Relaxed point defects in Rh2WO6 (P42/mnm)

Each is one defect in a periodic cell, named by the atoms that it adds and removes. Nearby atoms may have rearranged, and its site needn't be the most stable one. Unless it was free, the lattice is the bulk crystal's, which may come from another functional.

One interstitial He atom (HeO12Rh4W2), relaxed in r2SCAN with the lattice free:
19
Lattice="4.6135 -0.0117 0 -0.0116 4.6961 0 0 0 9.0579" pbc="T T T"
O 1.303 1.401 0.044
O 3.21 3.22 0.044
W 4.558 4.653 0.038
O 3.672 0.882 1.442
O 0.842 3.739 1.442
Rh 2.257 2.31 1.573
He 2.251 4.658 2.695
Rh 4.558 4.653 3.065
O 1.2 1.56 3.186
O 3.314 3.06 3.186
O 3.559 0.827 4.588
W 2.257 2.31 4.588
O 0.954 3.794 4.588
O 1.305 1.432 5.997
O 3.209 3.188 5.997
Rh 4.558 4.653 6.107
Rh 2.257 2.31 7.581
O 3.618 0.845 7.69
O 0.896 3.776 7.69

One interstitial Cu atom (CuO48Rh16W8, net moment 0.8 μB), relaxed in r2SCAN with the lattice free:
73
Lattice="9.2639 0.0086 0 0.0086 9.3035 0 -4.6277 4.6475 9.1255" pbc="T T T"
W 0.029 0.012 0.003
W 4.615 0.006 0.003
O 1.388 1.404 0.004
O 6.041 1.366 0
O 7.958 3.157 0.02
O 3.224 3.255 0.02
O 1.429 6.067 0.02
O 5.959 6.173 0.02
O 3.264 7.917 0.004
O 7.876 7.964 0
W 4.511 4.633 0.065
W 0.141 4.689 0.065
O 3.723 0.907 1.431
O 8.381 0.909 1.443
O 5.538 3.723 1.426
O 8.379 5.607 1.426
O 0.93 8.415 1.431
O 5.536 8.421 1.443
Rh 6.958 2.301 1.546
O 0.968 3.747 1.452
O 3.685 5.575 1.452
Rh 6.959 7.029 1.546
Rh 2.328 2.307 1.551
Rh 2.325 7.015 1.551
Rh 4.626 4.643 3.029
Rh 0.027 4.678 3.029
Rh 0.042 9.321 3.036
Rh 4.619 9.304 3.036
O 3.217 3.218 3.144
O -1.371 3.251 3.12
O 1.436 6.104 3.144
O 6.024 6.071 3.12
O -1.359 7.918 3.145
O 3.208 7.887 3.143
O 1.453 10.738 3.143
O 6.02 10.708 3.145
W 6.964 2.337 4.503
O 5.591 3.741 4.532
O -0.938 5.581 4.532
W 6.952 6.993 4.503
O 5.572 8.371 4.539
O -0.911 10.255 4.539
O 0.929 3.722 4.566
O 3.723 5.6 4.566
W 2.333 6.987 4.603
O 0.952 8.376 4.574
O 3.709 10.249 4.574
W 2.328 11.639 4.603
O -1.434 3.215 5.986
O 3.272 3.284 5.965
O 1.38 6.038 5.965
O 6.087 6.107 5.986
O -1.43 7.867 5.974
O 3.262 7.898 5.987
O 1.399 10.727 5.987
O 6.091 10.758 5.974
Rh -0.032 4.648 6.075
Rh 4.685 4.673 6.075
Rh -0.021 9.287 6.073
Rh 4.682 9.338 6.073
Rh 2.331 6.881 7.559
Rh -2.317 6.98 7.589
O 0.812 8.324 7.649
O 3.849 10.301 7.649
Rh -2.285 11.637 7.589
Rh 2.33 11.744 7.559
O 3.771 5.536 7.667
O -0.913 5.559 7.694
O -3.71 8.445 7.697
O -0.893 10.171 7.697
O -3.69 13.058 7.694
O 0.89 13.089 7.667
Cu 2.331 9.313 8.441

One interstitial H atom (HO48Rh16W8), relaxed in r2SCAN with the lattice free:
73
Lattice="9.3602 -0.0214 0 -0.0217 9.1489 0 -4.6693 -4.5638 9.1082" pbc="T T T"
O 3.801 0.925 1.403
O 8.482 0.927 1.404
O 0.857 3.649 1.402
O 5.548 3.648 1.401
O 3.789 5.501 1.398
O 8.486 5.497 1.407
O 0.858 8.217 1.409
O 5.557 8.191 1.393
Rh 2.336 2.293 1.511
Rh 7.011 2.28 1.503
Rh 7.019 6.847 1.507
Rh 2.321 6.853 1.509
Rh 4.713 -0.05 2.979
Rh 0.011 0.021 3.005
Rh -0.041 4.587 2.983
Rh 4.664 4.589 2.999
O 3.231 -1.379 3.099
O -1.447 -1.34 3.111
O 1.501 1.345 3.126
O 6.145 1.335 3.1
O -1.508 3.248 3.104
O 3.216 3.214 3.124
O 1.444 5.919 3.114
O 6.135 5.927 3.104
O 5.601 -0.979 4.533
O 0.921 -0.936 4.533
O 3.855 0.891 4.533
O -0.851 1.048 4.533
W 2.512 2.164 4.533
W 6.948 2.291 4.533
H 0.135 2.708 4.533
O 0.756 3.475 4.533
O 5.547 3.614 4.533
O -0.923 5.529 4.533
O 3.759 5.531 4.533
W -2.341 6.868 4.533
W 2.319 6.86 4.533
O 1.501 1.345 5.94
O 3.216 3.214 5.941
O 3.231 -1.379 5.966
O -1.447 -1.34 5.954
O 6.145 1.335 5.965
O -1.508 3.248 5.962
O 1.444 5.919 5.952
O 6.135 5.927 5.961
Rh 4.713 -0.05 6.086
Rh 0.011 0.021 6.06
Rh -0.041 4.587 6.082
Rh 4.664 4.589 6.067
Rh -2.319 -2.28 7.559
Rh 2.342 -2.296 7.557
Rh -2.349 2.301 7.562
Rh 2.336 2.293 7.554
O -0.853 -3.63 7.658
O 3.811 -3.648 7.667
O -3.781 -0.937 7.673
O 0.879 -0.932 7.656
O -0.878 0.948 7.661
O 3.801 0.925 7.662
O 0.857 3.649 7.663
O -3.813 3.669 7.665
W -4.664 -4.557 9.097
O -3.223 -3.227 9.092
O 1.443 -3.243 9.089
O -1.43 -1.324 9.089
O 3.241 -1.333 9.082
W 0.005 0.007 9.077
W 4.682 -0.009 9.074
O -3.248 1.342 9.084
O 1.446 1.336 9.082
O 3.239 3.24 9.085
O -1.45 3.252 9.091
W -0.009 4.576 9.1

One interstitial B atom (BO48Rh16W8, net moment 1.2 μB), relaxed in r2SCAN with the lattice free:
73
Lattice="9.2887 -0.0116 0 -0.0117 9.2392 0 -4.6385 -4.6138 9.1615" pbc="T T T"
W -0.008 -0.016 0.046
W 4.633 -0.008 0.046
O 6.043 1.361 0.025
O 7.859 7.843 0.025
O 3.725 0.903 1.438
O 8.369 0.919 1.44
O 0.877 3.745 1.42
O 3.737 5.471 1.42
O 0.888 8.312 1.438
O 5.533 8.285 1.44
Rh 2.292 2.309 1.503
Rh 6.965 2.339 1.543
O 5.526 3.746 1.466
O 8.375 5.458 1.466
Rh 2.321 6.906 1.503
Rh 6.937 6.865 1.543
Rh -0.068 -0.002 3.03
Rh 4.693 -0.022 3.03
Rh 4.579 4.546 3.045
Rh 0.035 4.67 3.045
O -1.454 -1.432 3.121
O 3.261 -1.418 3.094
O 1.364 1.395 3.094
O 6.079 1.409 3.121
O 3.227 3.102 3.097
O 1.386 6.113 3.097
O -1.388 3.238 3.186
O 6.001 5.978 3.186
W 2.278 -2.098 4.497
W 2.347 2.074 4.497
O 5.582 -0.957 4.588
O 0.876 -0.906 4.615
O -0.957 0.934 4.588
O 3.749 0.883 4.615
W 6.932 2.296 4.563
O 5.506 3.635 4.583
O 1.21 3.882 4.624
O 3.403 5.333 4.624
O -0.893 5.581 4.583
W -2.319 6.919 4.563
B 2.307 4.608 5.332
O 3.217 -1.459 6.022
O -1.453 -1.427 6.034
O 1.407 1.435 6.022
O 6.078 1.404 6.034
O -1.493 3.232 6.022
O 3.004 3.483 6.021
O 1.61 5.733 6.021
O 6.106 5.984 6.022
Rh -0.085 4.594 6.146
Rh 4.698 4.622 6.146
Rh -0.048 0.026 6.152
Rh 4.673 -0.049 6.152
Rh 2.362 -2.362 7.639
Rh -2.324 -2.342 7.629
Rh -2.34 2.33 7.629
Rh 2.263 2.339 7.639
O -0.908 -3.743 7.727
O 3.798 -3.735 7.741
O 0.89 -0.962 7.723
O -3.734 -0.937 7.744
O -0.93 0.925 7.744
O 3.735 0.938 7.723
O -3.756 3.731 7.727
O 0.827 3.712 7.741
O 3.214 -1.358 9.136
W -0.007 -0.03 9.122
W 4.632 0.006 9.122
O 1.411 1.335 9.136
O -3.266 -3.258 9.158
O -1.391 -1.401 9.152
O -3.273 1.39 9.152
O -1.398 3.246 9.158

One interstitial Al atom (AlO48Rh16W8, net moment 2.9 μB), relaxed in r2SCAN with the lattice free:
73
Lattice="9.2806 0 0 0 9.2806 0 -4.6403 -4.6403 9.1853" pbc="T T T"
O 3.227 3.252 0.013
O 7.896 3.272 0.025
W 0.037 4.632 0.021
W 4.608 4.63 0.021
O 1.418 6.011 0.013
O 6.029 5.991 0.025
W 4.567 0.057 0.091
W 0.077 9.206 0.091
O 8.373 0.882 1.437
O 5.541 3.714 1.445
O 8.385 5.549 1.445
O 5.552 8.381 1.437
O 3.706 0.932 1.473
Rh 2.29 2.34 1.539
Rh 6.976 2.32 1.539
O 0.891 3.738 1.463
O 3.753 5.524 1.463
Rh 2.355 6.923 1.539
Rh 6.949 6.942 1.539
O 0.939 8.33 1.473
O -1.425 -1.44 3.13
O 3.264 -1.392 3.119
Rh -0.026 -0.041 3.053
Rh 4.671 0.024 3.053
O 1.381 1.374 3.119
O 6.07 1.422 3.13
O -1.4 3.209 3.148
Rh -0.007 4.645 3.053
Rh 4.652 4.618 3.053
O 6.045 6.053 3.148
O 3.213 3.221 3.155
O 1.432 6.042 3.155
W 2.388 -2.254 4.501
W 2.256 2.236 4.501
W 6.962 -2.294 4.571
O 0.944 -0.98 4.602
O 5.583 -0.913 4.579
O -0.939 0.895 4.579
O 3.701 0.962 4.602
W 6.964 2.277 4.571
O 0.904 3.663 4.593
O 5.603 3.698 4.568
O -0.959 5.565 4.568
O 3.741 5.6 4.593
O -1.427 -1.436 6.043
O 3.192 -1.422 6.04
O 1.452 1.404 6.04
O 6.071 1.418 6.043
O -1.459 3.186 6.036
O 6.103 6.077 6.036
Rh 0 -0.012 6.126
Rh 4.644 -0.006 6.126
O 3.159 3.294 6.078
Rh -0.117 4.611 6.09
Rh 4.762 4.652 6.09
O 1.485 5.968 6.078
Al 2.322 4.631 6.889
O -0.905 -3.779 7.737
O 3.659 -3.812 7.699
Rh -2.321 -2.327 7.652
Rh 2.302 -2.21 7.688
O -3.745 -0.9 7.734
O 0.877 -0.868 7.741
O -0.891 0.883 7.734
O 3.768 0.85 7.741
Rh 2.343 2.192 7.688
Rh -2.315 2.309 7.652
O -3.731 3.761 7.737
O 0.985 3.794 7.699
O -3.289 -3.271 9.176
O 1.354 -3.231 9.184
O 3.291 3.213 9.184
O -1.347 3.253 9.176

One interstitial F atom (FO48Rh16W8), relaxed in r2SCAN with the lattice free:
73
Lattice="9.3008 0.0082 -0.0228 0.0081 9.207 -0.0179 4.632 4.5898 9.0497" pbc="T T T"
W 9.291 9.202 -0.021
W 4.607 0.146 0.128
F 4.63 1.932 0.724
O 8.448 0.927 1.438
O 0.883 3.796 1.412
O 5.651 3.864 1.377
O 3.799 5.521 1.391
O 8.414 5.528 1.357
O 0.908 8.242 1.36
O 5.556 8.293 1.376
Rh 2.236 2.296 1.536
Rh 7.036 2.308 1.461
Rh 2.358 6.894 1.473
Rh 6.964 6.898 1.461
O 3.25 9.709 1.538
Rh 4.682 4.641 2.97
Rh 9.303 4.672 2.977
Rh 4.572 9.15 2.96
Rh 9.289 9.151 2.975
O 6.035 10.56 3.02
O 3.247 3.244 3.087
O 7.904 3.28 3.097
O 6.088 6.043 3.079
O 10.761 6.039 3.053
O 3.221 7.705 3.103
O 7.846 7.761 3.062
O 10.64 10.573 3.084
W 2.303 2.327 4.438
W 6.957 2.283 4.394
O 5.572 3.638 4.455
O 10.217 3.693 4.476
O 3.715 5.5 4.524
O 8.373 5.562 4.517
O 10.215 8.239 4.521
O 5.607 8.322 4.521
O 3.699 10.135 4.47
O 8.376 10.106 4.478
W 6.977 6.92 4.566
W 11.624 6.872 4.575
O 3.175 3.183 5.931
O 7.836 3.183 5.897
O 6.055 5.927 5.889
O 10.696 5.912 5.919
O 7.908 7.845 5.937
O 3.258 7.874 5.896
O 6.098 10.662 5.896
O 10.726 10.657 5.896
Rh 4.651 4.538 6
Rh 9.252 4.565 6.03
Rh 9.33 9.226 6.029
Rh 4.656 9.267 6.011
O 13.13 5.478 7.523
Rh 11.692 6.844 7.458
Rh 6.956 6.902 7.502
Rh 6.988 11.543 7.483
Rh 11.552 11.57 7.49
O 8.405 5.477 7.605
O 10.213 8.208 7.633
O 5.55 8.293 7.569
O 8.396 10.172 7.578
O 12.991 10.184 7.596
O 5.546 12.895 7.611
O 10.097 12.929 7.612
O 11.091 5.698 8.956
O 5.98 6.008 9.029
O 12.607 7.795 8.977
O 7.724 7.986 9.007
W 4.656 9.234 8.963
W 9.282 9.204 8.958
O 6.053 10.577 8.983
O 10.66 10.601 8.971
O 7.932 12.42 9.013
O 12.521 12.459 9.009

One interstitial N atom (NO48Rh16W8, net moment 1 μB), relaxed in r2SCAN with the lattice free:
73
Lattice="9.2685 -0.0569 0 -0.0568 9.3374 0 -4.6058 -4.6402 9.0845" pbc="T T T"
O 3.198 3.223 0.009
O 1.404 5.98 0.006
O 5.969 5.99 0.027
O 3.215 7.884 0.033
W 4.598 9.271 0.049
W 4.599 4.597 0.094
O 5.602 3.603 1.316
O 8.398 0.807 1.38
O 3.704 0.91 1.385
O 0.846 3.731 1.42
O 8.366 5.48 1.412
O 5.511 8.327 1.425
O 0.785 8.409 1.408
Rh 7.003 2.225 1.485
Rh 2.26 2.285 1.504
O 3.674 5.542 1.472
Rh 6.93 6.898 1.527
Rh 2.239 7.005 1.544
Rh -0.052 0.004 2.976
Rh 4.631 -0.023 2.995
Rh 4.659 4.483 2.989
Rh -0.007 4.657 3.022
O -1.417 -1.436 3.111
O 2.994 -1.18 3.064
O 6.112 1.317 3.091
O 1.362 1.385 3.123
O 3.199 3.126 3.087
O -1.395 3.221 3.117
O 6.053 5.953 3.123
O 1.37 6.107 3.177
W 2.141 -2.094 4.537
O 5.596 -0.954 4.537
O 0.767 -0.877 4.537
O -0.936 0.92 4.537
O 3.736 0.93 4.537
W -2.28 2.284 4.537
W 2.282 2.278 4.537
O 5.559 3.537 4.537
O 0.953 3.714 4.537
N 3.882 5.235 4.537
O -0.944 5.616 4.537
O 3.933 6.505 4.537
W -2.358 6.989 4.537
O 1.37 6.107 5.897
O -1.417 -1.436 5.963
O 2.994 -1.18 6.01
O 6.112 1.317 5.983
O 1.362 1.385 5.951
O 3.199 3.126 5.987
O -1.395 3.221 5.957
O 6.053 5.953 5.951
Rh -0.052 0.004 6.098
Rh 4.631 -0.023 6.079
Rh 4.659 4.483 6.085
Rh -0.007 4.657 6.052
Rh -2.281 -2.382 7.547
Rh 2.295 -2.332 7.53
O 3.731 -3.795 7.602
O -3.7 -0.954 7.649
Rh -2.266 2.282 7.589
Rh 2.26 2.285 7.57
O -0.845 -3.801 7.662
O 0.842 -0.928 7.666
O -0.87 0.864 7.694
O 3.704 0.91 7.689
O 0.846 3.731 7.654
O -3.666 3.66 7.758
O -3.243 -3.291 9.047
O 3.272 -1.453 9.041
W 4.655 -0.066 9.025
W 4.599 4.597 8.98
O 1.461 -3.358 9.068
O 3.198 3.223 9.065

One interstitial P atom (O48PRh16W8, net moment 1 μB), relaxed in r2SCAN with the lattice free:
73
Lattice="9.3444 0.0238 0 0.0239 9.3116 0 -4.6602 4.6439 9.1986" pbc="T T T"
O 6.066 1.369 0.002
O 3.286 3.293 0.002
W 4.69 4.646 0.03
W 4.686 9.328 0.03
W 0.073 0.326 0.13
W 9.28 4.336 0.13
O 1.071 6.18 0.084
O 8.306 7.794 0.084
O 3.727 5.579 1.414
O 5.65 8.395 1.414
O 3.785 0.921 1.455
O 8.414 0.979 1.531
O 0.939 3.683 1.531
O 5.567 3.74 1.455
O 8.369 5.415 1.5
O 1.007 8.558 1.5
Rh 2.409 2.337 1.571
Rh 6.944 2.325 1.571
Rh 7.023 6.912 1.564
Rh 2.353 7.062 1.564
Rh 4.655 4.662 3.044
Rh 4.722 9.312 3.044
O -1.449 3.205 3.149
Rh 0.015 4.635 3.091
O 6.078 6.093 3.127
O 3.299 7.88 3.127
Rh 0.017 9.315 3.091
O 1.481 10.744 3.148
O 3.244 3.221 3.157
O 1.462 6.082 3.159
O -1.43 7.868 3.159
O 6.133 10.752 3.157
O 0.978 3.721 4.616
O 5.585 3.72 4.587
O -0.923 5.612 4.563
O 3.774 5.617 4.593
W 2.358 7.003 4.589
W 7.018 6.971 4.589
O 0.955 8.337 4.563
O 5.602 8.356 4.593
O -0.946 10.229 4.616
O 3.792 10.254 4.587
W -2.293 11.644 4.624
W 2.349 11.617 4.624
O -1.378 3.329 5.907
O 1.41 10.62 5.907
O 3.208 3.262 6.031
O 1.453 6.083 6.02
O 6.131 6.076 6.035
O -1.421 7.866 6.02
O 3.245 7.897 6.035
O 6.169 10.711 6.031
Rh 0.012 4.705 6.103
Rh 4.635 4.671 6.1
Rh 0.02 9.244 6.103
Rh 4.742 9.303 6.1
Rh 2.308 6.932 7.629
Rh -2.276 7.017 7.629
Rh -2.099 11.583 7.582
Rh 2.155 11.678 7.582
O -0.868 5.567 7.739
O 0.9 8.382 7.739
O -0.763 10.142 7.712
O 3.966 10.474 7.744
O 5.434 12.811 7.744
O 0.819 13.119 7.712
O 3.802 5.545 7.775
O -3.77 8.404 7.775
P 4.7 11.643 8.469
O -3.188 6.115 9.178
O 3.22 7.835 9.178
O 1.42 10.685 9.193
O -1.364 12.577 9.193

One interstitial Co atom (CoO48Rh16W8, net moment 2.1 μB), relaxed in r2SCAN with the lattice free:
73
Lattice="9.2779 0 0 0 9.2779 0 -4.6389 -4.6389 9.1601" pbc="T T T"
O 1.385 1.376 0.013
O 6.001 1.395 0
O 3.235 3.245 0.018
O 7.891 3.268 0.026
W 0.029 4.634 0.023
W 4.614 4.626 0.023
O 1.408 6.015 0.018
O 6.03 5.992 0.026
O 3.258 7.884 0.013
O 7.92 7.865 0
W 4.586 0.022 0.07
W 0.058 9.238 0.07
O 8.365 0.895 1.425
O 0.906 3.728 1.45
O 5.54 3.714 1.439
O 3.738 5.532 1.45
O 8.381 5.546 1.439
O 5.556 8.365 1.425
O 3.707 0.924 1.454
Rh 2.304 2.328 1.546
Rh 6.964 2.315 1.537
Rh 2.34 6.932 1.546
Rh 6.957 6.945 1.537
O 0.936 8.336 1.454
Rh -0.016 -0.027 3.033
Rh 4.659 0.009 3.033
Rh -0.003 4.634 3.042
Rh 4.646 4.627 3.042
O -1.415 -1.425 3.13
O 3.255 -1.394 3.126
O 1.388 1.376 3.126
O 6.059 1.407 3.13
O -1.401 3.209 3.141
O 6.044 6.051 3.141
O 3.225 3.225 3.154
O 1.418 6.035 3.154
W 2.353 -2.273 4.509
W 2.29 2.255 4.509
W 6.957 -2.302 4.557
O 0.937 -0.945 4.566
O 5.575 -0.923 4.562
O -0.932 0.905 4.562
O 3.706 0.928 4.566
W 6.964 2.284 4.557
O 0.918 3.67 4.579
O 5.598 3.699 4.553
O -0.955 5.561 4.553
O 3.725 5.59 4.579
O -1.427 -1.431 6.017
O 3.196 -1.414 6.019
O 1.447 1.396 6.019
O 6.07 1.413 6.017
O -1.446 3.184 6.017
O 3.252 3.161 6.019
O 1.391 6.099 6.019
O 6.089 6.076 6.017
Rh -0.002 -0.009 6.106
Rh 4.645 -0.009 6.106
Rh -0.099 4.619 6.08
Rh 4.742 4.641 6.08
Co 2.322 4.63 6.87
Rh -2.318 -2.325 7.634
Rh -2.317 2.307 7.634
O -0.912 -3.773 7.72
O 3.79 -3.717 7.721
Rh 2.31 -2.227 7.659
O -3.74 -0.9 7.723
O 0.875 -0.881 7.722
O -0.895 0.882 7.723
O 3.768 0.863 7.722
Rh 2.333 2.209 7.659
O 0.853 3.699 7.721
O -3.723 3.755 7.72

One interstitial C atom (CO48Rh16W8), relaxed in r2SCAN with the lattice free:
73
Lattice="9.3131 -0.0722 0 -0.0724 9.3201 0 -4.6204 -4.6239 9.0928" pbc="T T T"
O 3.192 3.222 0.01
O 1.415 5.943 0.019
O 5.995 5.959 0.026
O 3.215 7.859 0.039
W 4.602 9.238 0.042
W 4.617 4.572 0.104
O 5.62 3.546 1.269
O 8.449 0.795 1.375
O 3.733 0.908 1.383
O 0.831 3.708 1.424
O 8.396 5.462 1.409
O 5.509 8.297 1.427
O 0.758 8.385 1.417
Rh 7.034 2.191 1.473
Rh 2.268 2.274 1.506
O 3.695 5.523 1.486
Rh 6.948 6.875 1.525
Rh 2.231 6.987 1.552
Rh -0.068 0.01 2.971
Rh 4.646 -0.033 2.999
Rh 4.684 4.446 3.001
Rh -0.022 4.647 3.026
O -1.441 -1.417 3.111
O 2.986 -1.166 3.073
O 6.152 1.278 3.09
O 1.367 1.371 3.123
O 3.192 3.125 3.099
O -1.418 3.211 3.116
O 6.092 5.921 3.126
O 1.351 6.108 3.187
W 2.101 -2.042 4.541
O 5.591 -0.999 4.541
O 0.716 -0.867 4.541
O -0.94 0.926 4.541
O 3.748 0.927 4.541
W -2.293 2.272 4.541
W 2.276 2.262 4.541
O 5.578 3.474 4.541
O 0.94 3.699 4.541
C 4.08 5.265 4.541
O -0.954 5.614 4.541
O 3.818 6.448 4.541
W -2.377 6.983 4.541
O 1.351 6.108 5.895
O -1.441 -1.417 5.971
O 2.986 -1.166 6.009
O 6.152 1.278 5.993
O 1.367 1.371 5.96
O 3.192 3.125 5.983
O -1.418 3.211 5.967
O 6.092 5.921 5.957
Rh -0.068 0.01 6.112
Rh 4.646 -0.033 6.083
Rh 4.684 4.446 6.082
Rh -0.022 4.647 6.057
Rh 2.304 -2.333 7.53
O 3.767 -3.797 7.596
Rh -2.293 -2.372 7.557
Rh -2.279 2.263 7.609
Rh 2.268 2.274 7.577
O -0.845 -3.786 7.673
O -3.731 -0.951 7.655
O 0.831 -0.935 7.666
O -0.864 0.867 7.708
O 3.733 0.908 7.699
O 0.831 3.708 7.658
O -3.693 3.618 7.813
O 3.287 -1.461 9.044
W 4.675 -0.082 9.04
W 4.617 4.572 8.978
O 1.487 -3.377 9.063
O -3.245 -3.289 9.056
O 3.192 3.222 9.072
